Relaxed crystal structures

GaPSe4 (P-42c), relaxed in r2SCAN+rVV10:
{"group": "P-42c", "cell": {"a": 6.115, "c": 8.849}, "sites": [["Ga", "2a", 0, 0, 0.25], ["P", "2b", 0.5, 0, 0.25], ["Se", "8n", 0.2016, 0.2719, 0.61]]}

AlPTe4 (P-42c), relaxed in r2SCAN+rVV10:
{"group": "P-42c", "cell": {"a": 6.747, "c": 9.176}, "sites": [["Al", "2a", 0, 0, 0.25], ["P", "2b", 0.5, 0, 0.25], ["Te", "8n", 0.192, 0.26, 0.592]]}

BPSe4 (I222), relaxed in r2SCAN+rVV10:
{"group": "I222", "cell": {"a": 8.741, "b": 6.122, "c": 5.629}, "sites": [["B", "2a", 0, 0, 0], ["P", "2c", 0, 0, 0.5], ["Se", "8k", 0.1212, 0.1991, 0.2316]]}

TlBiSe4 (P4/nbm), relaxed in r2SCAN+rVV10:
{"group": "P4/nbm", "origin": 2, "cell": {"a": 6.383, "c": 8.098}, "sites": [["Bi", "2a", 0.25, 0.25, 0], ["Tl", "2b", 0.25, 0.25, 0.5], ["Se", "8m", 0.6187, 0.3813, 0.2209]]}

TlBiS4 (P4/nbm), relaxed in r2SCAN+rVV10:
{"group": "P4/nbm", "origin": 2, "cell": {"a": 6.05, "c": 7.896}, "sites": [["Bi", "2a", 0.25, 0.25, 0], ["Tl", "2b", 0.25, 0.25, 0.5], ["S", "8m", 0.6291, 0.3709, 0.216]]}

TlBiS4 (P4/nbm), relaxed in vdW-DF3-opt2:
{"group": "P4/nbm", "origin": 2, "cell": {"a": 6.058, "c": 7.907}, "sites": [["Bi", "2a", 0.25, 0.25, 0], ["Tl", "2b", 0.25, 0.25, 0.5], ["S", "8m", 0.628, 0.372, 0.2171]]}

TlBiS4 (P4/mcc), no spin, relaxed in r2SCAN+rVV10:
{"group": "P4/mcc", "cell": {"a": 6.121, "c": 7.541}, "sites": [["Bi", "2a", 0, 0, 0.25], ["Tl", "2c", 0.5, 0.5, 0.25], ["S", "8m", 0.3609, 0.0971, 0]]}

TlBiS4 (Pcca), relaxed in r2SCAN+rVV10:
{"group": "Pcca", "cell": {"a": 8.579, "b": 7.872, "c": 8.642}, "sites": [["Bi", "4d", 0.25, 0, 0.0329], ["Tl", "4e", 0.25, 0.5, 1.005], ["S", "8f", 0.1203, 0.2175, 0.7541], ["S", "8f", -0.0045, 0.218, 0.3697]]}

TlSbS4 (Pcca), relaxed in r2SCAN+rVV10:
{"group": "Pcca", "cell": {"a": 8.542, "b": 7.661, "c": 9.023}, "sites": [["Sb", "4d", 0.25, 0, 0.0741], ["Tl", "4e", 0.25, 0.5, 0.0037], ["S", "8f", 0.1199, 0.216, 0.7573], ["S", "8f", -0.014, 0.2224, 0.3638]]}

TlBiS4 (Ibca), relaxed in r2SCAN+rVV10:
{"group": "Ibca", "cell": {"a": 8.64, "b": 8.586, "c": 15.734}, "sites": [["Bi", "8c", 0.2835, 0, 0.25], ["Tl", "8d", 0.25, 0.0072, 0], ["S", "16f", 0.0049, 0.1299, 0.3586], ["S", "16f", 0.1197, 0.2553, 0.1407]]}

GaAsSe4 (I-4), relaxed in r2SCAN+rVV10:
{"group": "I-4", "cell": {"a": 5.734, "c": 9.749}, "sites": [["Ga", "2a", 0, 0, 0], ["As", "2c", 0, 0.5, 0.25], ["Se", "8g", 0.2534, 0.268, 0.1203]]}
